Relaxed structures from a DFT study of Si substituting for Al at the (112)[1-10] symmetric tilt grain boundary in θ-CuAl2

They can include metastable forms and reference structures, such as a clean host or a free molecule. Learned potentials proposed many of the starting structures, and made any amorphous part.

A periodic cell (Al91Cu46Si), relaxed in r2SCAN with the first 26 atoms held:
138
Lattice="8.4873 4.8752 0 0 9.7504 0 0 0 24.1337" pbc="T T T"
Cu 2.206 10.492 0.028
Al 5.259 6.214 0.235
Cu 5.397 8.657 0.212
Al 5.373 11.349 0.301
Al 1.018 3.475 0.866
Al 1.043 8.431 1.056
Cu 7.33 7.245 1.544
Cu 3.241 7.186 1.645
Cu 7.439 12.091 1.563
Cu 3.236 2.311 1.651
Al 3.938 4.649 1.85
Al 6.684 4.675 1.794
Al 3.839 9.618 1.832
Al 6.823 9.653 1.849
Cu 1.075 7.252 22.241
Cu 5.279 7.357 22.188
Al 4.603 9.841 22.171
Cu 5.276 12.266 22.185
Cu 1.073 2.346 22.286
Al 7.438 8.477 22.813
Al 7.352 13.242 23.09
Al 3.236 3.047 23.456
Al 3.141 7.976 23.458
Al 8.261 5.855 23.911
Al 8.46 10.733 23.936
Cu 2.489 5.522 24.067
Al 1.079 1.108 2.409
Al 1.125 5.879 2.397
Al 5.32 7.292 3.09
Al 5.341 12.122 3.075
Al 2.41 3.533 3.819
Cu 3.225 6.002 3.816
Cu 7.444 6.036 3.751
Al 2.432 8.405 3.824
Al 8.24 8.426 3.788
Cu 3.212 10.893 3.833
Cu 7.483 10.924 3.802
Al 8.248 13.325 3.779
Al 5.342 4.726 4.455
Al 5.345 9.61 4.467
Al 1.085 1.218 5.221
Al 1.104 6.1 5.228
Al 3.987 2.374 5.893
Cu 3.209 4.806 5.903
Cu 7.46 4.84 5.863
Al 3.991 7.248 5.892
Al 6.705 7.267 5.878
Cu 3.218 9.689 5.901
Cu 7.464 9.711 5.877
Al 6.693 12.161 5.875
Al 1.088 3.558 6.529
Al 1.087 8.441 6.531
Al 5.328 4.887 7.275
Al 5.349 9.764 7.3
Al 8.27 11.017 7.932
Cu 3.206 3.606 7.99
Al 2.442 6.066 7.992
Al 8.251 6.101 7.971
Cu 3.224 8.477 7.977
Cu 7.475 8.496 7.961
Al 2.433 10.94 7.985
Cu 7.456 13.407 7.98
Al 5.343 7.25 8.61
Al 5.337 12.093 8.604
Al 1.08 3.651 9.331
Al 1.127 8.677 9.313
Si 6.518 5.001 9.737
Al 6.781 9.871 9.855
Al 3.958 9.697 10.005
Cu 3.235 2.362 10.108
Al 3.896 4.793 10.055
Cu 3.22 7.263 10.116
Cu 7.424 7.269 10.18
Cu 7.4 12.332 10.218
Al 1.03 6.14 10.708
Al 1.207 1.4 11.092
Al 5.348 6.679 11.409
Al 5.263 11.583 11.387
Al 0.249 8.797 11.832
Al 0.025 3.877 11.859
Cu 6.303 4.199 12.002
Cu 6.001 9.13 12.011
Cu 3.088 5.946 12.227
Al 3.241 8.409 12.314
Al 3.135 3.3 12.353
Al 7.492 11.168 12.91
Al 7.463 6.228 13.127
Cu 1.076 2.558 13.633
Cu 1.166 7.4 13.609
Cu 5.268 7.482 13.729
Cu 5.28 12.354 13.69
Al 1.685 4.997 13.908
Al 4.678 5.045 13.864
Al 1.819 9.967 13.863
Al 4.555 10.009 13.92
Al 7.419 13.537 14.449
Al 7.376 8.776 14.466
Al 3.168 2.525 15.136
Al 3.179 7.357 15.162
Al 0.245 1.318 15.833
Al 0.253 6.215 15.847
Cu 1.046 8.604 15.807
Cu 1.017 3.714 15.859
Cu 5.283 3.759 15.879
Al 6.058 6.244 15.888
Cu 5.272 8.653 15.892
Al 6.079 11.118 15.892
Al 3.151 5.035 16.524
Al 3.148 9.917 16.531
Al 7.388 8.546 17.292
Al 7.401 13.416 17.276
Al 1.799 2.478 17.935
Cu 1.03 4.925 17.928
Al 1.789 7.361 17.929
Cu 1.022 9.796 17.91
Cu 5.269 4.949 17.962
Al 4.5 7.394 17.966
Cu 5.271 9.836 17.98
Al 4.5 12.267 17.959
Al 7.393 6.2 18.585
Al 7.397 11.077 18.596
Al 3.147 4.855 19.366
Al 3.138 9.734 19.358
Cu 1.012 1.239 20.011
Al 0.211 3.618 19.987
Al 6.045 3.686 20.049
Cu 1.014 6.117 20.012
Cu 5.268 6.155 20.048
Al 0.224 8.503 19.993
Al 6.035 8.571 20.069
Cu 5.265 11.019 20.07
Al 3.131 2.506 20.69
Al 3.136 7.394 20.684
Al 7.39 5.94 21.374
Al 7.4 10.927 21.398
Al 1.73 4.749 21.909
Al 1.757 9.657 21.922
Al 4.547 4.927 22.075

A periodic cell (Al91Cu46Si), relaxed in r2SCAN with the first 26 atoms held:
138
Lattice="8.4873 4.8752 0 0 9.7504 0 0 0 24.1337" pbc="T T T"
Cu 2.206 10.492 0.028
Al 5.259 6.214 0.235
Cu 5.397 8.657 0.212
Al 5.373 11.349 0.301
Al 1.018 3.475 0.866
Al 1.043 8.431 1.056
Cu 7.33 7.245 1.544
Cu 3.241 7.186 1.645
Cu 7.439 12.091 1.563
Cu 3.236 2.311 1.651
Al 3.938 4.649 1.85
Al 6.684 4.675 1.794
Al 3.839 9.618 1.832
Al 6.823 9.653 1.849
Cu 1.075 7.252 22.241
Cu 5.279 7.357 22.188
Al 4.603 9.841 22.171
Cu 5.276 12.266 22.185
Cu 1.073 2.346 22.286
Al 7.438 8.477 22.813
Al 7.352 13.242 23.09
Al 3.236 3.047 23.456
Al 3.141 7.976 23.458
Al 8.261 5.855 23.911
Al 8.46 10.733 23.936
Cu 2.489 5.522 24.067
Al 1.082 1.108 2.41
Al 1.123 5.882 2.398
Al 5.319 7.291 3.086
Al 5.342 12.127 3.077
Cu 7.445 6.038 3.746
Al 2.414 3.536 3.823
Cu 3.223 6.003 3.815
Al 2.428 8.405 3.821
Al 8.245 8.427 3.794
Cu 3.215 10.895 3.835
Cu 7.481 10.926 3.804
Al 8.244 13.327 3.772
Al 5.343 4.732 4.462
Al 5.343 9.607 4.458
Al 1.082 1.234 5.225
Al 1.104 6.091 5.226
Al 3.99 2.38 5.899
Cu 3.216 4.808 5.908
Cu 7.466 4.843 5.854
Al 3.985 7.248 5.892
Al 6.702 7.28 5.87
Cu 3.207 9.693 5.9
Cu 7.458 9.715 5.882
Al 6.697 12.152 5.882
Al 1.084 3.571 6.544
Al 1.087 8.433 6.516
Al 5.352 4.895 7.283
Al 5.321 9.763 7.28
Al 8.253 6.133 7.943
Cu 3.219 3.619 7.997
Al 2.438 6.064 7.998
Cu 3.209 8.475 7.976
Cu 7.458 8.532 7.981
Al 2.429 10.953 7.985
Al 8.261 10.996 7.974
Cu 7.47 13.382 7.956
Al 5.334 7.205 8.603
Al 5.336 12.146 8.616
Al 1.11 3.686 9.341
Al 1.088 8.656 9.296
Si 6.538 9.919 9.694
Al 6.754 4.952 9.874
Al 3.936 9.707 9.989
Cu 3.216 2.355 10.122
Al 3.886 4.793 10.09
Cu 3.227 7.274 10.116
Cu 7.392 7.409 10.178
Cu 7.402 12.191 10.227
Al 1.091 6.149 10.765
Al 1.12 1.397 11.028
Al 5.357 6.631 11.391
Al 5.241 11.595 11.411
Al 0.03 3.932 11.849
Al 0.257 8.754 11.827
Cu 6.016 9.126 11.871
Cu 6.326 4.112 12.113
Cu 3.112 5.983 12.286
Al 3.243 8.427 12.29
Al 3.116 3.299 12.369
Al 7.486 11.173 12.948
Al 7.461 6.2 13.113
Cu 1.052 2.551 13.618
Cu 1.185 7.402 13.618
Cu 5.279 7.469 13.685
Cu 5.257 12.34 13.731
Al 1.671 4.991 13.91
Al 4.67 5.028 13.896
Al 1.842 9.973 13.86
Al 4.605 9.987 13.87
Al 7.383 8.752 14.452
Al 7.421 13.529 14.483
Al 3.151 2.513 15.143
Al 3.195 7.346 15.152
Al 0.251 1.311 15.831
Cu 1.06 8.601 15.806
Cu 1.013 3.711 15.861
Cu 5.279 3.749 15.906
Al 0.252 6.215 15.851
Al 6.063 6.236 15.896
Cu 5.277 8.64 15.865
Al 6.075 11.106 15.884
Al 3.148 5.028 16.533
Al 3.155 9.908 16.521
Al 7.386 8.54 17.286
Al 7.407 13.412 17.288
Al 1.796 2.475 17.935
Cu 1.027 4.92 17.933
Al 1.792 7.356 17.929
Cu 1.026 9.793 17.909
Cu 5.268 4.944 17.973
Al 4.504 7.388 17.957
Cu 5.272 9.828 17.967
Al 4.497 12.259 17.969
Al 7.394 6.197 18.588
Al 7.397 11.069 18.594
Al 3.145 4.854 19.372
Al 3.141 9.731 19.351
Cu 1.014 1.236 20.012
Al 0.21 3.615 19.989
Cu 1.014 6.117 20.013
Al 0.226 8.502 19.992
Al 6.047 3.684 20.056
Cu 5.267 6.154 20.051
Al 6.035 8.568 20.063
Cu 5.267 11.013 20.067
Al 3.132 2.502 20.691
Al 3.136 7.395 20.683
Al 7.389 5.942 21.374
Al 7.401 10.926 21.399
Al 1.728 4.748 21.911
Al 1.76 9.657 21.921
Al 4.547 4.927 22.076

A periodic cell (Al91Cu46Si), relaxed in r2SCAN with the first 26 atoms held:
138
Lattice="8.4873 4.8752 0 0 9.7504 0 0 0 24.1337" pbc="T T T"
Cu 2.206 10.492 0.028
Al 5.259 6.214 0.235
Cu 5.397 8.657 0.212
Al 5.373 11.349 0.301
Al 1.018 3.475 0.866
Al 1.043 8.431 1.056
Cu 7.33 7.245 1.544
Cu 3.241 7.186 1.645
Cu 7.439 12.091 1.563
Cu 3.236 2.311 1.651
Al 3.938 4.649 1.85
Al 6.684 4.675 1.794
Al 3.839 9.618 1.832
Al 6.823 9.653 1.849
Cu 1.075 7.252 22.241
Cu 5.279 7.357 22.188
Al 4.603 9.841 22.171
Cu 5.276 12.266 22.185
Cu 1.073 2.346 22.286
Al 7.438 8.477 22.813
Al 7.352 13.242 23.09
Al 3.236 3.047 23.456
Al 3.141 7.976 23.458
Al 8.261 5.855 23.911
Al 8.46 10.733 23.936
Cu 2.489 5.522 24.067
Al 1.089 1.109 2.41
Al 1.134 5.882 2.396
Al 5.325 7.291 3.089
Al 5.347 12.126 3.077
Cu 7.457 6.038 3.744
Al 2.429 3.534 3.832
Cu 3.235 6.001 3.818
Al 2.444 8.404 3.83
Al 8.256 8.425 3.784
Cu 3.227 10.892 3.837
Cu 7.494 10.926 3.798
Al 8.259 13.326 3.769
Al 5.358 4.731 4.464
Al 5.358 9.609 4.47
Al 1.102 1.222 5.223
Al 1.123 6.092 5.226
Cu 7.483 4.838 5.848
Al 4.008 2.376 5.905
Cu 3.24 4.808 5.914
Al 4.006 7.247 5.899
Al 6.721 7.276 5.865
Cu 3.237 9.69 5.907
Cu 7.482 9.712 5.867
Al 6.716 12.156 5.873
Al 1.118 3.564 6.537
Al 1.113 8.438 6.526
Al 5.371 4.899 7.292
Al 5.365 9.778 7.309
Al 8.288 6.125 7.928
Cu 7.503 8.518 7.95
Al 8.297 11.01 7.93
Cu 3.244 3.615 8.01
Al 2.469 6.066 8.003
Cu 3.24 8.477 7.986
Al 2.461 10.946 7.993
Cu 7.497 13.386 7.952
Al 5.374 7.237 8.605
Al 5.375 12.12 8.628
Al 1.115 3.741 9.345
Al 1.118 8.656 9.32
Al 6.745 4.965 9.85
Al 6.774 9.871 9.854
Al 3.963 9.695 10.01
Cu 3.235 2.361 10.126
Al 3.903 4.792 10.108
Cu 3.227 7.259 10.129
Cu 7.45 7.37 10.161
Cu 7.433 12.271 10.231
Al 1.091 6.169 10.873
Al 1.159 1.377 10.999
Al 5.378 6.694 11.348
Al 5.274 11.57 11.397
Al 0.051 3.884 11.868
Al 0.222 8.787 11.851
Cu 6.034 9.101 12.038
Cu 6.266 4.189 12.114
Al 3.219 8.418 12.298
Al 3.137 3.284 12.378
Cu 3.197 5.966 12.358
Al 7.47 11.138 12.973
Al 7.482 6.215 13.091
Cu 1.074 2.552 13.639
Cu 1.17 7.377 13.6
Cu 5.224 7.387 13.698
Cu 5.249 12.342 13.712
Al 1.676 4.983 13.924
Si 4.713 4.986 13.886
Al 1.804 9.958 13.867
Al 4.548 9.985 13.914
Al 7.349 8.72 14.462
Al 7.426 13.521 14.472
Al 3.13 2.482 15.169
Al 3.148 7.35 15.177
Al 0.216 1.305 15.833
Cu 1.031 8.595 15.814
Cu 0.991 3.706 15.866
Cu 5.236 3.763 15.87
Al 0.231 6.21 15.854
Al 6.031 6.213 15.864
Cu 5.253 8.619 15.868
Al 6.057 11.105 15.887
Al 3.113 5.03 16.542
Al 3.131 9.886 16.534
Al 7.361 8.535 17.291
Al 7.377 13.417 17.276
Al 1.775 2.473 17.941
Cu 1 4.92 17.937
Al 1.77 7.359 17.936
Cu 1 9.794 17.914
Cu 5.247 4.944 17.957
Al 4.482 7.381 17.957
Cu 5.249 9.826 17.966
Al 4.478 12.26 17.959
Al 7.376 6.196 18.588
Al 7.375 11.073 18.593
Al 3.129 4.856 19.371
Al 3.123 9.732 19.357
Cu 0.999 1.238 20.015
Al 0.198 3.616 19.997
Al 6.032 3.683 20.043
Cu 0.999 6.118 20.015
Cu 5.255 6.152 20.046
Al 0.213 8.503 20
Al 6.023 8.568 20.061
Cu 5.254 11.013 20.067
Al 3.125 2.503 20.69
Al 3.128 7.394 20.684
Al 7.379 5.94 21.376
Al 7.392 10.925 21.4
Al 1.724 4.749 21.911
Al 1.755 9.657 21.922
Al 4.543 4.927 22.075

A slab (Al91Cu46Si), relaxed in r2SCAN with the first 26 atoms held:
138
Lattice="8.4873 4.8752 0 0 9.7504 0 0 0 36.73" pbc="T T F"
Al 4.653 9.861 16.33
Cu 5.326 12.283 16.344
Cu 1.134 2.365 16.442
Cu 1.128 7.278 16.404
Cu 5.34 7.372 16.353
Al 7.498 8.501 16.944
Al 7.402 13.268 17.236
Al 3.289 3.054 17.622
Al 3.202 7.982 17.62
Al 0.022 5.878 18.091
Al 8.321 5.877 18.073
Cu 2.542 5.522 18.235
Cu 2.274 10.495 18.33
Al 5.314 6.227 18.544
Cu 5.461 8.673 18.502
Al 5.428 11.358 18.605
Al 1.071 3.484 19.176
Al 1.094 8.432 19.334
Cu 7.394 7.242 19.864
Cu 7.496 12.094 19.878
Cu 3.29 2.313 19.969
Cu 3.291 7.186 19.957
Al 6.75 4.679 20.083
Al 3.899 9.619 20.14
Al 6.899 9.654 20.135
Al 3.986 4.658 20.159
Si 3.207 8.366 6.636
Al 3.201 3.49 6.946
Cu 3.201 6.1 7.122
Al 7.552 6.23 7.534
Al 7.329 11.102 7.529
Al 1.142 4.965 7.654
Al 5.249 4.97 7.683
Cu 1.137 7.44 7.798
Cu 5.268 7.448 7.81
Cu 1.15 2.527 7.905
Cu 5.254 12.283 7.917
Al 1.758 9.925 7.975
Al 4.637 9.93 7.994
Al 7.397 8.649 8.599
Al 7.487 13.52 8.592
Al 3.203 7.445 9.32
Al 3.204 2.401 9.46
Cu 1.104 3.785 9.992
Cu 5.302 3.792 10.012
Al 0.358 6.224 10.014
Al 6.041 6.24 10.036
Cu 1.056 8.624 10.025
Al 0.3 1.353 10.064
Cu 5.337 8.636 10.055
Al 6.101 11.114 10.082
Al 3.2 5.095 10.653
Al 3.195 9.831 10.722
Al 7.449 8.581 11.433
Al 7.43 13.456 11.433
Al 1.838 2.514 12.091
Cu 1.084 4.952 12.09
Cu 5.309 4.966 12.119
Al 1.843 7.396 12.098
Al 4.542 7.41 12.124
Cu 1.059 9.826 12.113
Al 4.559 12.284 12.115
Cu 5.327 9.845 12.153
Al 7.436 6.232 12.747
Al 7.444 11.104 12.752
Al 3.196 4.881 13.521
Al 3.191 9.733 13.523
Al 0.26 3.651 14.146
Cu 1.065 1.273 14.182
Al 6.094 3.709 14.208
Cu 1.058 6.144 14.174
Cu 5.324 6.172 14.211
Al 0.268 8.527 14.169
Al 6.088 8.587 14.231
Cu 5.316 11.04 14.23
Al 3.188 2.53 14.851
Al 3.192 7.405 14.859
Al 7.44 5.956 15.542
Al 7.452 10.953 15.559
Al 1.783 4.774 16.069
Al 1.814 9.682 16.087
Al 4.598 4.947 16.241
Al 1.145 1.104 20.708
Al 1.187 5.895 20.693
Al 5.376 7.289 21.394
Al 5.403 12.125 21.387
Cu 7.51 6.038 22.041
Al 2.466 3.541 22.136
Cu 3.276 6.015 22.137
Al 2.489 8.416 22.136
Al 8.303 8.424 22.086
Cu 7.552 10.93 22.09
Al 8.313 13.327 22.069
Cu 3.271 10.901 22.159
Al 5.396 4.735 22.741
Al 5.397 9.607 22.739
Al 1.137 1.23 23.541
Al 1.155 6.107 23.551
Cu 7.525 4.835 24.132
Al 6.741 7.262 24.149
Cu 7.527 9.706 24.148
Cu 3.245 4.811 24.216
Cu 3.245 9.69 24.222
Al 6.743 12.141 24.15
Al 4.003 2.393 24.256
Al 4.003 7.267 24.251
Al 1.146 3.57 24.907
Al 1.148 8.449 24.907
Al 5.361 4.919 25.487
Al 5.361 9.793 25.485
Al 8.35 6.106 26.235
Cu 7.503 8.461 26.218
Al 8.346 10.98 26.244
Cu 7.506 13.34 26.21
Cu 3.23 3.637 26.359
Al 2.529 6.094 26.35
Cu 3.235 8.513 26.36
Al 2.533 10.967 26.356
Al 5.31 7.29 26.991
Al 5.311 12.173 26.99
Al 1.043 3.644 27.781
Al 6.48 5.002 27.848
Al 1.042 8.517 27.779
Al 6.465 9.876 27.849
Cu 7.359 7.356 28.54
Cu 7.36 12.226 28.537
Cu 3.262 2.388 28.594
Al 3.442 4.828 28.605
Cu 3.262 7.263 28.593
Al 3.433 9.701 28.619
Al 1.008 1.218 28.952
Al 1.013 6.094 28.955
Cu 5.368 3.724 29.607
Cu 5.365 8.6 29.614
Al 5.346 6.229 29.933
Al 5.34 11.105 29.94
Al 7.646 4.579 30.188
Al 7.639 9.474 30.19

A slab (Al91Cu46Si), relaxed in r2SCAN with the first 26 atoms held:
138
Lattice="8.4873 4.8752 0 0 9.7504 0 0 0 36.73" pbc="T T F"
Al 4.653 9.861 16.33
Cu 5.326 12.283 16.344
Cu 1.134 2.365 16.442
Cu 1.128 7.278 16.404
Cu 5.34 7.372 16.353
Al 7.498 8.501 16.944
Al 7.402 13.268 17.236
Al 3.289 3.054 17.622
Al 3.202 7.982 17.62
Al 0.022 5.878 18.091
Al 8.321 5.877 18.073
Cu 2.542 5.522 18.235
Cu 2.274 10.495 18.33
Al 5.314 6.227 18.544
Cu 5.461 8.673 18.502
Al 5.428 11.358 18.605
Al 1.071 3.484 19.176
Al 1.094 8.432 19.334
Cu 7.394 7.242 19.864
Cu 7.496 12.094 19.878
Cu 3.29 2.313 19.969
Cu 3.291 7.186 19.957
Al 6.75 4.679 20.083
Al 3.899 9.619 20.14
Al 6.899 9.654 20.135
Al 3.986 4.658 20.159
Al 3.208 8.316 6.539
Al 3.202 3.481 6.976
Cu 3.2 6.044 7.181
Al 7.558 6.231 7.543
Al 7.325 11.102 7.539
Al 1.13 4.963 7.659
Al 5.261 4.969 7.692
Cu 1.135 7.436 7.791
Cu 5.272 7.444 7.806
Cu 1.139 2.539 7.919
Cu 5.266 12.295 7.931
Al 1.754 9.945 7.955
Al 4.644 9.949 7.976
Al 7.393 8.649 8.604
Al 7.492 13.519 8.595
Al 3.206 7.399 9.347
Al 3.206 2.4 9.47
Cu 1.096 3.79 10.004
Cu 5.313 3.796 10.025
Al 0.335 6.222 10.021
Al 6.065 6.239 10.046
Cu 1.069 8.617 10.008
Cu 5.328 8.627 10.041
Al 0.318 1.348 10.062
Al 6.086 11.11 10.081
Al 3.203 5.059 10.678
Al 3.196 9.833 10.71
Al 7.443 8.58 11.436
Al 7.439 13.454 11.435
Al 1.84 2.514 12.096
Cu 1.078 4.948 12.101
Cu 5.317 4.963 12.131
Al 1.844 7.39 12.086
Al 4.542 7.406 12.113
Cu 1.066 9.822 12.105
Cu 5.325 9.842 12.147
Al 4.559 12.285 12.12
Al 7.441 6.228 12.747
Al 7.442 11.1 12.753
Al 3.197 4.882 13.524
Al 3.193 9.728 13.517
Al 0.258 3.646 14.148
Cu 1.067 1.268 14.181
Al 6.098 3.706 14.208
Cu 1.062 6.146 14.174
Cu 5.326 6.173 14.214
Al 0.273 8.527 14.163
Al 6.088 8.588 14.228
Cu 5.317 11.037 14.231
Al 3.189 2.525 14.851
Al 3.194 7.408 14.864
Al 7.443 5.95 15.543
Al 7.455 10.951 15.558
Al 1.782 4.773 16.069
Al 1.818 9.681 16.084
Al 4.6 4.946 16.24
Al 1.145 1.103 20.707
Al 1.179 5.891 20.698
Al 5.38 7.3 21.389
Al 5.402 12.114 21.38
Cu 7.509 6.039 22.043
Al 2.465 3.534 22.112
Cu 3.28 6.023 22.121
Al 2.494 8.419 22.145
Al 8.292 8.424 22.094
Cu 7.541 10.919 22.111
Al 8.313 13.321 22.07
Cu 3.272 10.892 22.158
Al 5.4 4.732 22.714
Al 5.397 9.603 22.796
Al 1.145 1.194 23.536
Al 1.151 6.102 23.551
Cu 7.527 4.825 24.125
Al 4.027 2.381 24.231
Cu 3.247 4.811 24.173
Al 4.01 7.263 24.241
Al 6.744 7.257 24.185
Cu 3.283 9.684 24.241
Cu 7.507 9.69 24.19
Al 6.747 12.128 24.159
Al 1.128 3.556 24.778
Al 1.178 8.444 24.875
Al 5.373 4.868 25.459
Al 5.387 9.777 25.656
Al 8.356 6.088 26.225
Cu 7.563 13.31 26.188
Cu 3.271 3.623 26.284
Al 2.474 6.065 26.298
Cu 7.442 8.482 26.31
Al 8.228 10.918 26.319
Cu 3.251 8.505 26.383
Al 2.577 10.955 26.354
Al 5.334 7.21 26.912
Al 5.366 12.165 26.937
Al 1.123 3.523 27.44
Al 1.028 8.576 27.748
Al 6.502 4.907 27.828
Al 3.497 4.783 28.54
Cu 3.297 7.217 28.529
Cu 7.373 7.158 28.506
Cu 7.441 12.215 28.561
Cu 3.23 2.389 28.663
Al 7.4 9.617 28.651
Al 3.274 9.663 28.697
Al 1.143 6.108 28.879
Al 1.022 1.229 29.17
Cu 5.33 8.537 29.265
Al 5.358 11.036 29.532
Cu 5.399 3.672 29.602
Si 1.235 3.734 29.934
Al 5.351 6.196 29.871
Al 7.61 4.608 30.231

A slab (Al91Cu46Si), relaxed in r2SCAN with the first 26 atoms held:
138
Lattice="8.4873 4.8752 0 0 9.7504 0 0 0 36.73" pbc="T T F"
Al 4.653 9.861 16.33
Cu 5.326 12.283 16.344
Cu 1.134 2.365 16.442
Cu 1.128 7.278 16.404
Cu 5.34 7.372 16.353
Al 7.498 8.501 16.944
Al 7.402 13.268 17.236
Al 3.289 3.054 17.622
Al 3.202 7.982 17.62
Al 0.022 5.878 18.091
Al 8.321 5.877 18.073
Cu 2.542 5.522 18.235
Cu 2.274 10.495 18.33
Al 5.314 6.227 18.544
Cu 5.461 8.673 18.502
Al 5.428 11.358 18.605
Al 1.071 3.484 19.176
Al 1.094 8.432 19.334
Cu 7.394 7.242 19.864
Cu 7.496 12.094 19.878
Cu 3.29 2.313 19.969
Cu 3.291 7.186 19.957
Al 6.75 4.679 20.083
Al 3.899 9.619 20.14
Al 6.899 9.654 20.135
Al 3.986 4.658 20.159
Al 3.204 8.316 6.541
Al 3.199 3.482 6.975
Cu 3.197 6.043 7.176
Al 7.554 6.232 7.544
Al 7.323 11.103 7.538
Al 1.127 4.964 7.657
Al 5.257 4.97 7.693
Cu 1.132 7.437 7.792
Cu 5.269 7.444 7.805
Cu 1.136 2.54 7.92
Cu 5.263 12.295 7.932
Al 1.751 9.946 7.956
Al 4.639 9.95 7.977
Al 7.389 8.65 8.603
Al 7.49 13.519 8.595
Al 3.203 7.393 9.348
Al 3.203 2.401 9.47
Cu 1.093 3.791 10.004
Cu 5.312 3.796 10.026
Al 0.333 6.222 10.021
Al 6.063 6.239 10.046
Cu 1.068 8.616 10.01
Cu 5.324 8.627 10.04
Al 0.315 1.349 10.063
Al 6.084 11.109 10.08
Al 3.201 5.058 10.682
Al 3.194 9.833 10.71
Al 7.44 8.579 11.436
Al 7.438 13.453 11.435
Al 1.838 2.515 12.096
Cu 1.074 4.948 12.101
Cu 5.317 4.962 12.132
Al 1.842 7.39 12.088
Al 4.541 7.404 12.114
Cu 1.065 9.822 12.105
Cu 5.321 9.841 12.146
Al 4.558 12.284 12.12
Al 7.439 6.229 12.747
Al 7.439 11.101 12.752
Al 3.194 4.885 13.522
Al 3.191 9.728 13.519
Al 0.256 3.647 14.15
Cu 1.066 1.269 14.182
Al 6.098 3.705 14.211
Cu 1.058 6.146 14.174
Cu 5.324 6.172 14.214
Al 0.272 8.528 14.165
Al 6.086 8.587 14.226
Cu 5.314 11.037 14.229
Al 3.188 2.528 14.851
Al 3.191 7.406 14.863
Al 7.442 5.952 15.543
Al 7.451 10.951 15.559
Al 1.781 4.775 16.069
Al 1.818 9.681 16.084
Al 4.597 4.947 16.242
Al 1.147 1.103 20.707
Al 1.186 5.894 20.693
Al 5.377 7.291 21.393
Al 5.402 12.126 21.383
Cu 7.511 6.04 22.043
Al 2.467 3.544 22.136
Cu 3.279 6.016 22.138
Al 2.493 8.417 22.139
Al 8.305 8.425 22.089
Cu 7.55 10.932 22.09
Al 8.315 13.328 22.068
Cu 3.274 10.904 22.157
Al 5.394 4.735 22.744
Al 5.401 9.608 22.743
Al 1.143 1.231 23.536
Al 1.155 6.106 23.541
Cu 7.524 4.832 24.127
Cu 7.532 9.703 24.146
Cu 3.25 4.816 24.222
Al 6.743 7.26 24.159
Cu 3.261 9.692 24.22
Al 6.738 12.14 24.15
Al 4.001 2.4 24.255
Al 4.003 7.268 24.256
Al 1.153 3.573 24.915
Al 1.163 8.448 24.889
Al 5.374 4.904 25.511
Al 5.374 9.8 25.495
Al 8.369 6.106 26.19
Cu 7.513 8.46 26.23
Al 8.366 10.973 26.224
Cu 7.515 13.33 26.201
Al 2.553 10.971 26.346
Cu 3.233 3.643 26.366
Al 2.543 6.1 26.357
Cu 3.254 8.524 26.369
Al 5.336 7.282 26.976
Al 5.321 12.188 26.988
Al 1.051 8.49 27.735
Al 1.035 3.616 27.805
Al 6.604 4.997 27.884
Al 6.493 9.898 27.853
Cu 3.239 2.389 28.595
Al 3.407 4.823 28.611
Cu 3.263 7.266 28.59
Cu 7.333 7.388 28.592
Cu 7.349 12.251 28.564
Al 3.341 9.71 28.655
Al 0.915 1.153 28.941
Al 0.987 6.086 28.934
Cu 5.378 3.757 29.603
Cu 5.324 8.651 29.589
Al 5.276 6.288 29.877
Al 5.287 11.13 29.9
Al 7.575 9.56 30.241
Si 7.414 4.948 30.253
